Relaxed structures: Pnma GeSe(100) on R3m ZrCl2(0001)

4 cells of GeSe(100) on 7 of ZrCl2(0001), with [021] along [41-50]; the film is strained by +2.6% and −1.9% in the plane and +0.2% along its normal. The learned potential PET-MAD placed the film on the substrate, for up to three pairs of terminations. DFT then relaxed up to 6 Å on each side of the interface, with the rest of the substrate held and the rest of the film rigid, and the same atoms of each slab alone.

The strained slab of Pnma GeSe(100) alone (40 Ge and 40 Se atoms), relaxed in r2SCAN+rVV10:
80
Lattice="-1.6944 8.8046 0 -6.7778 -5.8697 0 0 0 38.4" pbc="T T F"
Ge -6.391 -3.743 6.889
Ge -3.002 -0.808 6.889
Ge -5.545 2.127 6.89
Ge -2.155 5.061 6.89
Se -5.561 -0.45 7.066
Se -8.103 2.485 7.066
Se -2.171 2.484 7.066
Se -4.713 5.419 7.066
Se -5.988 -3.39 9.354
Se -2.6 -0.456 9.354
Se -5.141 2.48 9.354
Se -1.752 5.414 9.354
Ge -5.973 -0.814 9.549
Ge -2.584 2.12 9.548
Ge -5.125 5.056 9.549
Ge -1.737 7.991 9.548
Ge -3.921 -1.625 12.362
Ge -6.463 1.31 12.362
Ge -0.532 1.31 12.362
Ge -3.074 4.245 12.362
Se -7.3 -1.993 12.614
Se -3.911 0.942 12.614
Se -6.453 3.877 12.614
Se -3.064 6.812 12.614
Se -4.334 -1.992 14.856
Se -6.876 0.942 14.856
Se -0.945 0.942 14.856
Se -3.487 3.877 14.856
Ge -6.883 -1.624 15.11
Ge -3.494 1.31 15.11
Ge -6.036 4.245 15.11
Ge -2.647 7.18 15.11
Ge -6.377 -3.777 17.83
Ge -2.989 -0.842 17.83
Ge -5.53 2.092 17.83
Ge -2.141 5.027 17.83
Se -5.54 -0.474 18.08
Se -8.081 2.461 18.08
Se -2.151 2.461 18.08
Se -4.692 5.396 18.08
Se -5.96 -3.412 20.324
Se -2.571 -0.477 20.324
Se -5.113 2.458 20.324
Se -1.724 5.392 20.324
Ge -5.952 -0.845 20.574
Ge -2.563 2.089 20.574
Ge -5.104 5.024 20.574
Ge -1.715 7.959 20.574
Ge -3.921 -1.625 23.293
Ge -6.463 1.31 23.293
Ge -0.532 1.31 23.293
Ge -3.074 4.245 23.293
Se -7.3 -1.993 23.546
Se -3.911 0.942 23.546
Se -6.453 3.877 23.546
Se -3.064 6.812 23.546
Se -4.334 -1.992 25.788
Se -6.876 0.942 25.788
Se -0.945 0.942 25.788
Se -3.487 3.877 25.788
Ge -6.883 -1.624 26.041
Ge -3.494 1.31 26.041
Ge -6.036 4.245 26.041
Ge -2.647 7.18 26.041
Ge -6.395 -3.79 28.89
Ge -3.006 -0.856 28.89
Ge -5.548 2.079 28.89
Ge -2.159 5.014 28.89
Se -5.562 -0.501 29.081
Se -8.104 2.433 29.081
Se -2.173 2.433 29.081
Se -4.715 5.368 29.081
Se -5.977 -3.433 31.363
Se -2.588 -0.498 31.363
Se -5.13 2.437 31.363
Se -1.741 5.372 31.363
Ge -5.959 -0.846 31.549
Ge -2.57 2.089 31.549
Ge -5.112 5.024 31.549
Ge -1.723 7.958 31.549
